Relaxed surfaces of V2TiC2 (R-3m)

Miller indices refer to the conventional cell with roughly a = 3.0 Å, c = 21.2 Å. A slab's termination, or an adsorbate's site, needn't be the most stable one. Unless it was free, the lattice is the bulk crystal's, which may come from another functional.

A (01-15) slab (12 C, 6 Ti and 12 V atoms), relaxed in r2SCAN:
30
Lattice="2.9573 0 0 1.4787 8.1787 0 0 0 26.0584" pbc="T T F"
C 2.957 4.429 7.44
C 2.957 1.283 7.518
Ti 1.478 2.857 7.579
V 1.478 5.705 7.597
V 1.478 0 7.849
V 2.957 4.397 9.572
C 1.478 3.058 9.694
Ti 2.957 1.519 9.767
C 2.957 8.112 9.794
V 1.479 6.744 9.969
V 1.478 3.072 11.725
Ti 1.479 0.16 11.937
C 2.957 1.726 11.895
C 1.479 6.763 11.976
V 2.958 5.42 12.155
V 2.957 1.739 13.904
C 1.479 0.396 14.082
Ti 1.479 7 14.121
C 2.958 5.433 14.163
V 1.479 4.087 14.333
V 1.478 0.415 16.089
Ti 2.958 5.64 16.291
C 1.479 7.226 16.265
C 1.479 4.101 16.364
V 2.958 2.762 16.486
V 1.479 7.16 18.209
V 1.479 1.455 18.462
Ti 1.479 4.302 18.479
C 2.958 5.877 18.541
C 2.958 2.73 18.618

A (0001) slab (4 C, 2 Ti and 4 V atoms), relaxed in r2SCAN:
10
Lattice="2.9573 0 0 -1.4787 2.5611 0 0 0 26.4239" pbc="T T F"
V 0 0 7.409
C 1.479 0.854 8.361
Ti 0 1.707 9.735
C 0 0 11.045
V 1.479 0.854 12.083
V 0 1.707 14.341
C 0 0 15.379
Ti 1.479 0.854 16.689
C 0 1.707 18.063
V 0 0 19.015

A (01-18) slab (12 C, 6 Ti and 12 V atoms), relaxed in r2SCAN:
30
Lattice="2.9573 0 0 0 9.763 0 0 0 24.7316" pbc="T T F"
C 1.479 4.677 7.41
V 0 3.398 7.462
Ti 0 6.231 7.82
C 1.479 7.785 8.017
V 0 9.008 8.434
V 1.479 1.469 9.215
C 0 2.85 9.298
Ti 1.479 4.416 9.643
C 0 5.937 9.914
V 1.479 7.263 10.102
V 0 9.45 11.018
C 1.479 1.054 11.134
Ti 0 2.6 11.449
C 1.479 4.137 11.76
V 0 5.487 11.893
V 1.479 7.677 12.839
C 0 9.027 12.971
Ti 1.479 0.801 13.283
C 0 2.347 13.598
V 1.479 3.714 13.714
V 0 5.901 14.629
C 1.479 7.227 14.818
Ti 0 8.748 15.089
C 1.479 0.552 15.434
V 0 1.932 15.516
V 1.479 4.156 16.298
C 0 5.379 16.715
Ti 1.479 6.933 16.912
V 1.479 0.003 17.27
C 0 8.488 17.321

A (0 1 -1 11) slab (14 C, 7 Ti and 14 V atoms), relaxed in r2SCAN:
35
Lattice="2.9573 0 0 1.4787 11.6987 0 0 0 25.6384" pbc="T T F"
V 2.957 2.902 7.456
C 1.479 4.157 7.621
Ti 2.957 5.608 8.278
C 1.479 7.101 8.731
V 1.479 0.689 8.943
C 2.957 1.976 9.178
V 2.957 8.254 9.31
Ti 1.479 3.502 9.773
C 2.957 4.97 10.293
V 1.479 10.289 10.441
V 1.479 6.248 10.69
C 2.957 11.63 10.72
Ti 2.957 1.428 11.295
C 1.479 2.895 11.829
V 2.957 8.255 11.946
V 2.957 4.205 12.167
C 1.479 9.587 12.28
Ti 2.957 11.062 12.819
C 2.957 0.838 13.359
V 1.479 6.22 13.471
V 1.479 2.17 13.692
C 2.957 7.531 13.81
Ti 1.479 8.997 14.344
V 2.957 4.178 14.948
C 2.957 10.494 14.918
V 2.957 0.137 15.198
C 1.479 5.456 15.346
Ti 2.957 6.923 15.865
V 1.479 2.172 16.328
C 1.479 8.45 16.461
V 2.957 9.736 16.696
C 2.957 3.324 16.907
Ti 1.479 4.817 17.36
C 2.957 6.268 18.017
V 1.479 7.523 18.182
